Relaxed structures from a DFT study of an O vacancy near the interface of amorphous HfO2 on monolayer WSe2

They can include metastable forms and reference structures, such as a clean host or a free molecule. Learned potentials proposed many of the starting structures, and made any amorphous part.

A periodic cell (H8Hf50O103Se32W16, charge +2), relaxed in r2SCAN+rVV10:
209
Lattice="13.1978 0 0 0 11.4296 0 0 0 20.1295" pbc="T T T"
Se 1.919 0.443 1.644
Se 8.545 0.439 1.585
Se 11.845 0.437 1.625
Se 5.215 0.476 1.626
Se 0.288 3.295 1.624
Se 3.546 3.287 1.64
Se 6.875 3.296 1.578
Se 10.199 3.297 1.583
Se 11.857 6.144 1.621
Se 1.925 6.158 1.641
Se 5.199 6.157 1.605
Se 8.53 6.182 1.575
Se 0.282 9.016 1.612
Se 3.56 9.045 1.64
Se 6.888 9.042 1.602
Se 10.203 9.023 1.609
W 8.543 2.349 3.241
W 6.883 5.205 3.237
W 10.184 5.204 3.249
W 1.915 2.338 3.322
W 5.232 2.368 3.282
W 11.821 2.35 3.276
W 0.272 5.201 3.293
W 3.564 5.198 3.288
W 1.921 8.067 3.29
W 5.229 8.073 3.259
W 8.538 8.08 3.257
W 11.836 8.056 3.28
W 0.282 10.909 3.305
W 3.578 10.934 3.304
W 6.891 10.943 3.264
W 10.182 10.924 3.279
Se 8.534 0.461 4.935
Se 6.915 3.305 4.9
Se 10.168 3.308 4.927
Se 5.24 6.141 4.906
Se 1.906 6.161 4.941
Se 8.528 6.161 4.901
Se 3.585 9.008 4.94
Se 6.886 9.029 4.923
Se 10.181 9.015 4.943
Se 1.926 0.428 4.983
Se 11.82 0.447 4.953
Se 5.257 0.464 4.953
Se 0.241 3.311 4.962
Se 3.577 3.303 4.972
Se 11.81 6.154 4.95
Se 0.273 9.005 4.969
H 5.187 7.702 7.127
H 2.357 5.675 7.517
H 8.51 6.864 7.457
H 0.331 0.342 7.55
O 1.176 2.185 7.673
O 3.204 6.126 7.668
O 5.964 3.642 7.764
O 0.062 10.875 7.793
O 5.455 7.206 7.913
O 3.563 9.331 7.957
O 11.329 2.171 8.102
O 8.441 7.546 8.14
O 4.274 1.103 8.231
O 0.14 5.237 8.188
Hf 6.198 1.786 8.383
Hf 12.936 3.342 8.389
Hf 4.928 5.145 8.474
O 1.151 7.923 8.507
O 8.207 1.492 8.825
O 11.908 8.543 8.871
O 6.305 11.105 8.906
Hf 2.605 1.994 8.993
Hf 3.089 7.757 9.025
O 3.499 3.85 9.132
O 10.826 6.188 9.163
Hf 4.26 10.641 9.227
Hf 0.409 9.725 9.293
Hf 12.927 6.699 9.475
Hf 6.754 7.766 9.465
Hf 10.081 8.023 9.453
O 2.226 0.078 9.578
Hf 10.235 2.014 9.674
O 6.449 5.796 9.777
O 9.047 3.752 9.858
O 1.046 3.176 10.041
O 5.099 8.864 10.02
O 8.316 9.127 9.964
Hf 8.049 11.201 10.016
O 10.136 11.349 10.034
O 11.695 3.65 10.184
O 4.057 6.098 10.198
O 5.887 2.262 10.291
O 2.311 9.221 10.406
O 1.645 6.346 10.561
Hf 2.619 4.55 10.913
Hf 10.246 5.101 10.864
O 13.112 10.946 10.941
O 3.114 2.07 11.112
Hf 7.533 3.118 11.085
O 9.212 6.863 11.092
O 13.189 8.257 11.052
O 10.605 8.971 11.275
O 4.273 11 11.301
O 8.446 1.315 11.406
O 12.013 6.02 11.382
O 11.279 1.692 11.594
O 6.632 7.761 11.585
Hf 13.039 2.969 11.744
O 7.089 10.48 11.676
Hf 1.963 11.366 11.661
Hf 5.417 6.064 11.791
Hf 11.271 11.048 11.841
Hf 1.812 7.947 11.976
O 6.879 4.695 12.178
Hf 8.534 8.644 12.189
O 4.091 4.559 12.3
O 3.854 7.837 12.283
Hf 5.299 9.41 12.343
Hf 4.608 1.536 12.367
O 9.338 3.799 12.423
O 1.199 4.387 12.379
O 0.832 1.431 12.646
Hf 11.817 7.667 12.584
O 6.566 2.257 12.857
O 1.594 9.781 12.949
O 9.306 10.511 12.955
O 3.106 0.447 13.274
Hf 7.638 0.474 13.252
O 12.046 3.808 13.267
O 12.084 9.585 13.406
O 0.573 7.307 13.479
O 5.596 11.352 13.469
O 9.904 8.078 13.611
O 7.1 8.88 13.705
O 11.153 0.5 13.787
Hf 10.647 2.45 13.859
O 5.286 6.341 13.863
O 3.847 2.635 14.008
Hf 7.917 4.078 13.966
O 8.093 6.143 14.078
O 11.607 6.253 14.119
Hf 0.277 5.233 14.183
O 8.709 1.983 14.338
Hf 2.04 1.723 14.438
O 2.61 5.753 14.446
Hf 4.264 4.531 14.475
O 4.621 9.092 14.453
Hf 0.556 9.744 14.722
Hf 10.431 9.972 14.711
O 0.853 3.307 14.804
O 6.208 4.102 15.037
Hf 6.685 7.43 15.034
O 9.706 4.286 15.059
Hf 9.876 6.487 15.15
O 7.471 11.258 15.146
Hf 3.409 7.454 15.168
O 1.418 11.418 15.345
Hf 5.504 10.681 15.436
O 1.847 8.63 15.72
O 11.466 2.406 15.825
O 12.149 10.389 15.875
O 10.225 8.394 16.031
O 0.013 5.237 16.194
O 5.113 6.963 16.218
O 9.747 11.155 16.2
O 8.008 6.776 16.435
O 5.982 1.33 16.539
O 2.315 2.169 16.488
O 6.478 9.226 16.5
O 4.151 4.139 16.561
Hf 8.194 0.99 16.702
O 8.058 3.057 16.809
Hf 0.26 3.203 16.813
O 4.005 11.118 16.764
Hf 11.438 0.593 17.044
Hf 6.109 3.479 17.025
O 10.431 5.82 16.987
O 2.862 6.714 16.974
Hf 10.092 3.726 17.083
O 12.714 7.879 17.221
Hf 1.962 0.183 17.406
O 0.101 1.185 17.55
O 9.928 1.709 17.8
Hf 1.554 8.018 17.849
Hf 10.879 8.595 17.934
O 11.885 3.901 18.041
Hf 3.162 3.193 18.132
O 6.383 5.184 18.068
Hf 12.421 5.942 18.095
Hf 4.647 6.491 18.125
O 7.371 0.019 18.239
Hf 5.088 0.591 18.326
O 1.332 3.8 18.338
Hf 8.07 6.444 18.346
O 1.45 9.969 18.266
Hf 6.976 9.429 18.422
O 8.809 8.422 18.515
O 5.195 2.652 18.646
O 11.291 10.526 18.591
O 3.118 1.17 18.766
O 9.044 4.619 18.787
O 6.361 7.514 18.841
O 3.575 8.105 18.849
O 0.886 6.549 18.989
O 3.515 5.07 19.129
O 11.111 7.096 19.12
O 5.277 10.208 19.132
H 2.603 5.425 19.245
H 4.025 8.922 19.159
H 8.583 3.982 19.35
H 11.48 10.781 19.509

A periodic cell (H8Hf50O103Se32W16), relaxed in r2SCAN+rVV10:
209
Lattice="13.1978 0 0 0 11.4296 0 0 0 20.1295" pbc="T T T"
Se 8.67 0.666 1.547
Se 6.984 3.516 1.532
Se 10.332 3.515 1.548
Se 8.655 6.408 1.527
Se 2.024 0.657 1.624
Se 5.323 0.688 1.6
Se 11.963 0.67 1.592
Se 0.395 3.518 1.585
Se 3.657 3.491 1.605
Se 2.025 6.393 1.598
Se 5.293 6.385 1.554
Se 11.966 6.38 1.569
Se 0.395 9.245 1.593
Se 3.653 9.284 1.611
Se 7.013 9.271 1.558
Se 10.322 9.256 1.567
W 5.346 2.598 3.247
W 8.661 2.58 3.196
W 3.664 5.417 3.236
W 6.997 5.437 3.175
W 10.302 5.429 3.202
W 5.336 8.316 3.202
W 8.658 8.306 3.211
W 11.945 8.28 3.246
W 7.016 11.169 3.226
W 10.304 11.153 3.243
W 2.021 2.56 3.281
W 11.943 2.573 3.255
W 0.38 5.425 3.253
W 2.037 8.296 3.27
W 0.387 11.136 3.287
W 3.686 11.158 3.289
Se 5.345 6.392 4.824
Se 8.638 6.382 4.844
Se 5.384 0.702 4.928
Se 8.655 0.695 4.894
Se 11.929 0.675 4.936
Se 0.37 3.535 4.936
Se 3.677 3.527 4.918
Se 10.277 3.542 4.888
Se 7.036 3.556 4.851
Se 2.022 6.378 4.908
Se 11.92 6.374 4.913
Se 0.381 9.223 4.942
Se 3.712 9.232 4.928
Se 6.999 9.248 4.875
Se 10.29 9.241 4.907
Se 2.033 0.66 4.962
H 5.776 6.702 7.046
H 2.791 5.665 7.231
O 5.478 3.435 7.276
H 8.497 7.005 7.323
H 0.381 0.345 7.543
O 3.528 6.076 7.703
O 0.135 10.848 7.708
O 0.96 2.074 7.771
O 10.983 2.506 7.828
O 6.111 6.335 7.878
O 8.415 7.695 7.996
Hf 5.974 1.721 8.105
O 2.834 9.378 8.184
O 4.035 0.958 8.269
O 7.979 1.363 8.467
O 13.122 5.024 8.503
O 1.056 7.663 8.548
Hf 12.705 3.145 8.63
Hf 5.002 4.713 8.721
O 11.947 8.624 8.907
O 6.043 11.129 8.937
Hf 2.413 1.887 9.087
O 3.186 3.791 9.141
O 10.698 6.363 9.05
Hf 3.002 7.522 9.124
Hf 0.664 9.646 9.114
Hf 10.026 8.229 9.312
O 5.015 8.522 9.337
Hf 4.083 10.478 9.279
Hf 9.943 2.025 9.365
Hf 6.839 7.475 9.472
O 8.786 3.76 9.614
Hf 12.756 6.678 9.568
O 5.803 2.875 9.731
O 9.88 11.234 9.727
O 8.129 9.188 9.849
O 2.108 11.391 9.785
Hf 7.819 11.221 9.882
O 6.498 5.478 10.148
O 11.798 1.335 10.241
O 0.866 2.92 10.242
O 4.077 6.032 10.223
O 11.31 3.631 10.338
Hf 9.943 5.172 10.636
O 1.641 6.24 10.617
O 2.273 9.033 10.617
O 8.806 7.008 10.741
O 13.08 10.574 10.922
Hf 7.309 3.338 11.011
Hf 2.376 4.366 11.002
O 8.351 1.454 11.102
O 3.197 2.08 11.126
O 13.13 8.026 11.194
O 10.502 8.973 11.21
O 4.284 10.771 11.349
Hf 11.187 11.103 11.329
O 11.603 6.056 11.409
O 6.395 7.843 11.57
O 7.071 10.514 11.688
Hf 12.65 2.648 11.811
Hf 1.73 11.011 11.826
Hf 5.234 6.07 11.898
Hf 1.722 7.747 12.14
Hf 8.453 8.745 12.063
O 8.911 4.242 12.16
O 6.336 1.992 12.434
O 0.894 4.234 12.389
O 3.785 4.654 12.391
Hf 4.412 1.305 12.454
O 6.392 4.501 12.48
O 3.825 7.802 12.456
Hf 5.28 9.373 12.593
O 0.752 1.233 12.665
O 11.216 1.254 12.688
Hf 11.699 7.655 12.662
O 9.373 10.651 12.871
Hf 7.676 0.549 13.132
O 1.379 9.511 13.159
O 11.793 3.707 13.34
O 2.966 0.18 13.363
O 9.73 8.025 13.492
O 0.431 7.119 13.619
O 5.608 11.294 13.604
O 7.148 8.915 13.699
O 11.904 9.526 13.66
Hf 7.839 4.144 13.933
O 3.679 2.479 14.001
Hf 0.037 5.047 14.133
O 7.97 6.161 14.112
O 11.436 6.182 14.148
O 5.215 6.29 14.069
Hf 10.498 2.399 14.211
Hf 4.241 4.365 14.448
Hf 1.864 1.529 14.471
O 2.645 5.619 14.578
O 4.789 9.004 14.611
O 0.695 3.136 14.845
Hf 10.217 10.026 14.776
O 6.204 3.826 15.05
O 9.589 4.213 15.127
Hf 9.739 6.464 15.145
Hf 6.636 7.512 15.072
Hf 0.33 9.393 15.052
O 7.693 11.379 15.091
O 10.222 0.663 15.237
Hf 3.488 7.304 15.257
O 1.21 11.238 15.442
Hf 5.615 10.737 15.545
O 2.06 8.611 15.783
O 10.171 8.328 15.922
O 11.922 10.306 16.019
O 11.488 2.603 16.098
O 13.142 5.189 16.157
O 7.947 6.857 16.438
O 5.187 7.123 16.407
O 2.286 2.077 16.484
O 4.202 4.009 16.543
O 6.054 1.135 16.631
O 6.672 9.361 16.575
O 12.893 8.018 16.819
O 4 11.067 16.8
Hf 8.289 0.785 16.922
O 8.11 2.873 16.882
Hf 0.223 3.219 16.901
Hf 11.392 0.586 17.097
Hf 6.175 3.393 17.063
O 10.192 5.818 17.078
O 2.943 6.589 17.075
O 9.598 10.6 17.086
Hf 10.084 3.712 17.25
Hf 1.936 0.142 17.407
O 0.073 1.185 17.589
Hf 1.671 8.009 17.834
Hf 10.794 8.912 17.774
Hf 12.363 6.12 17.899
O 9.949 1.668 17.972
O 6.444 5.14 18.029
Hf 3.195 3.116 18.094
O 11.89 4.099 18.172
Hf 4.73 6.476 18.224
Hf 8.167 6.433 18.317
O 1.382 9.951 18.324
Hf 5.071 0.499 18.411
O 1.402 3.766 18.378
O 7.31 0.054 18.526
Hf 7.075 9.43 18.53
O 8.865 8.383 18.586
O 5.218 2.577 18.654
O 11.694 10.567 18.689
O 3.107 1.122 18.79
O 9.002 4.577 18.927
O 0.791 6.615 18.881
O 11.257 7.412 18.916
O 6.457 7.496 18.9
O 3.599 8.081 18.932
H 12.629 10.455 18.941
O 3.614 4.975 19.145
H 2.694 5.297 19.241
H 4.1 8.913 19.154
O 5.257 10.091 19.154
H 8.466 3.991 19.48

A periodic cell (H8Hf50O103Se32W16, charge +1, net moment 1 μB), relaxed in r2SCAN+rVV10:
209
Lattice="13.1978 0 0 0 11.4296 0 0 0 20.1295" pbc="T T T"
Se 8.666 0.653 1.54
Se 6.98 3.501 1.527
Se 10.327 3.499 1.544
Se 8.649 6.389 1.516
Se 7.005 9.256 1.546
Se 2.016 0.643 1.624
Se 5.316 0.677 1.592
Se 11.96 0.654 1.587
Se 0.392 3.503 1.59
Se 3.649 3.477 1.607
Se 2.02 6.375 1.608
Se 5.284 6.365 1.55
Se 11.969 6.357 1.579
Se 0.391 9.228 1.593
Se 10.321 9.241 1.56
Se 3.643 9.268 1.608
W 5.343 2.582 3.243
W 8.656 2.564 3.192
W 3.66 5.401 3.24
W 6.992 5.422 3.169
W 10.295 5.412 3.2
W 5.33 8.3 3.193
W 8.652 8.29 3.198
W 11.94 8.264 3.244
W 10.298 11.138 3.237
W 7.01 11.155 3.216
W 2.016 2.544 3.285
W 11.937 2.556 3.253
W 0.377 5.406 3.262
W 2.032 8.281 3.271
W 0.381 11.12 3.285
W 3.683 11.143 3.283
Se 7.031 3.541 4.846
Se 5.343 6.38 4.818
Se 8.632 6.371 4.837
Se 5.382 0.684 4.921
Se 8.647 0.678 4.887
Se 11.921 0.658 4.931
Se 0.363 3.514 4.94
Se 3.677 3.509 4.921
Se 10.271 3.525 4.885
Se 2.019 6.365 4.913
Se 11.91 6.359 4.914
Se 0.374 9.208 4.941
Se 3.712 9.218 4.919
Se 6.995 9.233 4.862
Se 10.281 9.225 4.899
Se 2.03 0.64 4.96
H 5.794 6.687 7.007
H 2.825 5.579 7.16
O 5.532 3.422 7.329
H 8.503 6.985 7.324
H 0.366 0.304 7.529
O 3.527 5.987 7.685
O 0.096 10.819 7.715
O 0.982 2.07 7.779
O 11.002 2.498 7.877
O 6.099 6.341 7.86
O 8.431 7.658 8.016
Hf 6.018 1.702 8.14
O 2.956 9.344 8.059
O 4.082 0.953 8.267
O 8.029 1.358 8.528
O 13.155 5.016 8.496
O 1.057 7.673 8.51
Hf 12.737 3.138 8.643
Hf 5.008 4.716 8.724
O 11.927 8.593 8.888
O 6.085 11.107 8.948
Hf 3.015 7.541 9.007
Hf 2.446 1.866 9.068
O 10.702 6.301 9.103
Hf 0.637 9.639 9.134
O 3.249 3.736 9.234
Hf 4.112 10.448 9.241
Hf 10.034 8.173 9.332
O 5.058 8.507 9.328
Hf 9.995 2.012 9.423
Hf 6.833 7.471 9.455
Hf 12.774 6.665 9.55
O 8.817 3.755 9.707
O 2.117 11.337 9.662
O 5.821 2.81 9.804
O 9.926 11.252 9.806
O 8.159 9.155 9.875
Hf 7.867 11.195 9.891
O 6.447 5.498 10.117
O 4.003 6.045 10.223
O 11.841 1.352 10.292
O 0.909 2.941 10.26
O 11.361 3.652 10.374
O 2.345 8.999 10.488
O 1.562 6.25 10.627
Hf 9.989 5.155 10.724
O 8.828 6.957 10.821
O 13.164 10.645 10.914
Hf 7.332 3.296 11.042
Hf 2.354 4.443 10.991
O 3.112 1.797 11.147
O 13.136 8.108 11.131
O 8.324 1.406 11.174
O 10.504 8.959 11.209
O 4.262 10.733 11.341
O 11.661 6.081 11.431
Hf 11.259 11.09 11.4
O 6.392 7.832 11.576
O 7.055 10.484 11.683
Hf 1.842 11.225 11.734
Hf 12.691 2.698 11.839
Hf 5.198 6.087 11.872
Hf 1.732 7.828 12.05
Hf 8.457 8.707 12.083
O 9.015 4.059 12.287
O 0.922 4.274 12.42
O 3.812 4.607 12.376
O 6.469 4.581 12.419
O 3.81 7.798 12.441
Hf 4.464 1.329 12.499
O 6.404 2.054 12.59
Hf 11.721 7.704 12.64
Hf 5.25 9.353 12.577
O 0.784 1.294 12.703
O 11.23 1.299 12.712
O 9.362 10.641 12.878
O 1.483 9.652 13.031
Hf 7.639 0.449 13.103
O 3.029 0.245 13.398
O 11.874 3.744 13.406
O 9.773 8.064 13.518
O 11.911 9.668 13.468
O 0.45 7.28 13.595
O 5.604 11.276 13.575
O 7.124 8.926 13.711
Hf 7.79 4.288 13.934
O 3.736 2.53 14.017
O 7.985 6.238 14.083
O 5.191 6.298 14.056
Hf 10.531 2.489 14.205
Hf 0.131 5.14 14.2
O 11.487 6.226 14.159
Hf 1.925 1.615 14.489
Hf 4.205 4.43 14.487
O 2.562 5.667 14.542
O 4.725 9.023 14.607
Hf 0.431 9.592 14.789
Hf 10.257 10.064 14.774
O 0.775 3.233 14.888
O 6.18 3.878 15.05
O 9.541 4.187 15.099
Hf 6.599 7.551 15.108
O 7.651 11.404 15.089
O 10.133 0.726 15.208
Hf 9.786 6.515 15.152
Hf 3.397 7.359 15.257
O 1.31 11.306 15.402
Hf 5.582 10.753 15.55
O 1.874 8.589 15.767
O 12.025 10.416 15.819
O 10.22 8.351 15.93
O 11.507 2.603 16.043
O 13.123 5.233 16.227
O 7.944 6.859 16.428
O 5.109 7.125 16.384
O 2.321 2.096 16.505
O 6.022 1.135 16.636
O 4.179 4.065 16.566
O 6.617 9.352 16.566
O 3.982 11.06 16.811
Hf 8.308 0.758 16.916
O 8.091 2.836 16.854
Hf 0.214 3.243 16.921
O 10.215 5.778 17.022
O 9.682 10.579 17.01
Hf 11.406 0.559 17.053
Hf 6.163 3.398 17.059
O 2.854 6.631 17.055
O 12.685 7.98 17.132
Hf 10.061 3.688 17.242
Hf 1.942 0.151 17.416
O 0.08 1.182 17.547
Hf 10.789 8.817 17.842
O 9.963 1.647 17.936
Hf 1.54 8 17.861
O 6.425 5.148 18.006
Hf 3.182 3.131 18.125
Hf 12.294 6.074 18.057
O 11.847 4.021 18.186
Hf 4.669 6.477 18.208
Hf 8.139 6.444 18.328
O 1.356 9.959 18.321
Hf 5.057 0.515 18.424
O 1.376 3.748 18.415
O 7.318 0.019 18.502
O 8.789 8.41 18.565
Hf 6.996 9.415 18.554
O 11.745 10.507 18.601
O 5.206 2.595 18.653
O 3.099 1.127 18.802
H 12.692 10.395 18.822
O 8.973 4.567 18.886
O 6.399 7.475 18.889
O 3.528 8.067 18.919
O 0.765 6.582 18.973
O 11.011 7.245 19.018
O 3.562 5.001 19.15
H 4.001 8.898 19.175
O 5.204 10.109 19.166
H 2.644 5.32 19.275
H 8.46 3.992 19.471

A periodic cell (H8Hf50O103Se32W16, charge +2), relaxed in r2SCAN+rVV10:
209
Lattice="13.1978 0 0 0 11.4296 0 0 0 20.1295" pbc="T T T"
Se 5.238 0.741 1.645
Se 8.588 0.716 1.586
Se 11.889 0.709 1.62
Se 0.327 3.561 1.621
Se 6.894 3.562 1.565
Se 10.244 3.555 1.588
Se 1.95 6.437 1.641
Se 5.198 6.425 1.611
Se 8.549 6.45 1.569
Se 11.878 6.44 1.585
Se 0.326 9.294 1.632
Se 6.926 9.323 1.612
Se 10.242 9.307 1.604
Se 1.951 0.706 1.666
Se 3.58 3.541 1.66
Se 3.572 9.327 1.663
W 8.57 2.629 3.23
W 6.905 5.474 3.22
W 10.219 5.481 3.23
W 8.578 8.355 3.247
W 1.946 2.607 3.329
W 5.27 2.647 3.295
W 11.869 2.615 3.281
W 0.294 5.474 3.28
W 3.581 5.46 3.296
W 1.956 8.338 3.315
W 11.866 8.331 3.278
W 5.253 8.357 3.254
W 0.309 11.182 3.322
W 3.608 11.202 3.334
W 6.936 11.222 3.267
W 10.226 11.205 3.277
Se 8.578 0.746 4.932
Se 6.96 3.601 4.897
Se 10.2 3.59 4.911
Se 5.269 6.438 4.886
Se 8.559 6.429 4.876
Se 11.834 6.423 4.939
Se 6.924 9.298 4.916
Se 10.211 9.291 4.941
Se 1.954 0.703 5.002
Se 5.308 0.745 4.971
Se 11.853 0.724 4.969
Se 0.284 3.584 4.969
Se 3.602 3.567 4.977
Se 1.93 6.421 4.958
Se 0.297 9.27 4.979
Se 3.629 9.277 4.974
H 5.991 6.546 7.085
H 2.935 5.601 7.237
O 5.523 3.452 7.352
H 8.499 7.058 7.362
H 0.441 0.347 7.543
O 3.648 6.036 7.724
O 0.191 10.855 7.725
O 1.045 2.089 7.761
O 11.033 2.486 7.842
O 6.282 6.232 7.957
O 8.439 7.739 8.047
Hf 6.065 1.743 8.163
O 2.894 9.417 8.182
O 4.114 0.978 8.287
O 8.07 1.367 8.528
O 13.17 5.019 8.463
O 1.153 7.632 8.543
Hf 12.763 3.147 8.597
Hf 5.097 4.697 8.831
O 12.019 8.596 8.885
O 6.115 11.198 9.037
Hf 2.482 1.887 9.082
O 10.753 6.363 9.092
Hf 3.134 7.55 9.052
Hf 0.76 9.623 9.085
O 3.258 3.827 9.229
O 5.153 8.63 9.223
Hf 10.082 8.231 9.32
Hf 4.167 10.507 9.296
Hf 9.988 2.02 9.379
Hf 12.828 6.67 9.524
Hf 6.853 7.489 9.515
O 8.838 3.732 9.721
O 9.938 11.217 9.746
O 5.893 2.87 9.801
O 2.192 11.399 9.802
O 8.184 9.198 9.929
Hf 7.887 11.242 9.967
O 0.894 2.878 10.227
O 4.407 6.337 10.177
O 11.844 1.294 10.279
O 11.369 3.604 10.33
O 6.614 5.38 10.333
O 1.852 6.155 10.606
O 2.393 8.991 10.612
Hf 9.996 5.166 10.666
O 8.883 7.018 10.778
O 13.18 10.508 10.898
Hf 7.345 3.389 11.146
Hf 2.402 4.249 11.071
O 0.064 7.958 11.146
O 8.413 1.459 11.208
O 3.248 2.112 11.151
O 10.61 8.952 11.209
Hf 11.289 11.031 11.295
O 11.696 5.992 11.449
O 4.325 10.761 11.393
O 6.474 7.886 11.603
Hf 12.677 2.563 11.773
O 7.103 10.523 11.769
Hf 1.832 10.911 11.824
Hf 5.352 6.116 11.974
Hf 1.881 7.643 12.098
Hf 8.509 8.724 12.08
O 8.889 4.416 12.231
O 3.863 4.74 12.345
O 6.334 1.966 12.443
O 0.892 4.12 12.404
Hf 4.437 1.282 12.469
O 0.858 1.176 12.572
Hf 11.85 7.614 12.611
O 3.931 7.823 12.576
O 6.383 4.471 12.746
Hf 5.378 9.392 12.685
O 11.403 1.09 12.78
O 9.419 10.67 12.838
Hf 7.668 0.572 13.186
O 11.655 3.676 13.242
O 1.494 9.393 13.163
O 3.008 0.142 13.402
O 0.539 6.911 13.476
O 9.919 8.049 13.479
O 12.1 9.503 13.603
O 5.644 11.313 13.683
O 7.256 8.926 13.751
O 8.699 2.321 13.948
O 3.696 2.516 13.985
Hf 13.146 4.951 14.009
Hf 7.987 4.327 14.092
O 5.411 6.413 14.147
Hf 10.665 2.225 14.241
O 8.11 6.343 14.225
O 11.498 6.231 14.259
Hf 1.869 1.529 14.399
Hf 4.46 4.365 14.411
O 2.924 5.61 14.606
Hf 10.379 9.979 14.562
O 0.457 2.928 14.724
O 4.949 9.038 14.723
Hf 0.496 9.371 15.042
O 7.651 0.074 15.221
O 6.376 3.96 15.244
O 10.312 0.473 15.32
Hf 9.842 6.687 15.253
Hf 3.642 7.33 15.268
Hf 6.771 7.619 15.254
O 1.142 11.285 15.422
O 9.621 4.519 15.525
Hf 5.628 10.797 15.646
O 9.53 8.668 15.838
O 2.32 8.784 15.783
O 0.228 5.063 15.994
O 11.443 2.515 16.118
O 11.825 10.022 16.106
O 2.163 2.136 16.448
O 4.226 3.945 16.531
O 5.262 7.125 16.52
O 0.097 7.854 16.455
O 8.032 6.694 16.668
O 6.696 9.444 16.75
O 6.007 1.208 16.771
Hf 0.192 3.103 16.811
O 3.97 11.141 16.855
Hf 8.194 0.798 17.093
O 8.075 2.861 17.106
O 2.945 6.618 17.092
Hf 11.373 0.393 17.176
Hf 6.136 3.423 17.21
O 10.781 6.91 17.23
Hf 10.057 3.563 17.335
Hf 1.917 0.179 17.379
Hf 12.644 6.144 17.478
O 9.468 10.671 17.501
O 0.002 1.13 17.618
Hf 10.379 8.92 17.706
Hf 1.75 8.119 17.802
O 11.838 4.284 17.939
O 10.004 1.642 18.019
Hf 3.108 3.189 18.07
O 1.292 3.853 18.284
O 6.31 5.152 18.268
Hf 4.621 6.525 18.314
O 1.271 10.008 18.263
Hf 4.975 0.583 18.516
Hf 7.897 6.433 18.567
O 7.177 0.145 18.707
Hf 6.977 9.523 18.743
O 11.696 10.238 18.68
O 2.985 1.206 18.782
O 5.087 2.639 18.758
O 9.236 4.844 18.85
O 8.79 8.333 18.824
H 12.664 10.088 18.768
O 0.579 6.913 18.855
O 6.293 7.597 19.04
O 3.544 8.155 18.989
O 3.507 4.992 19.182
H 4.076 8.981 19.215
O 5.139 10.137 19.223
H 2.596 5.297 19.346
H 9.688 4.689 19.698
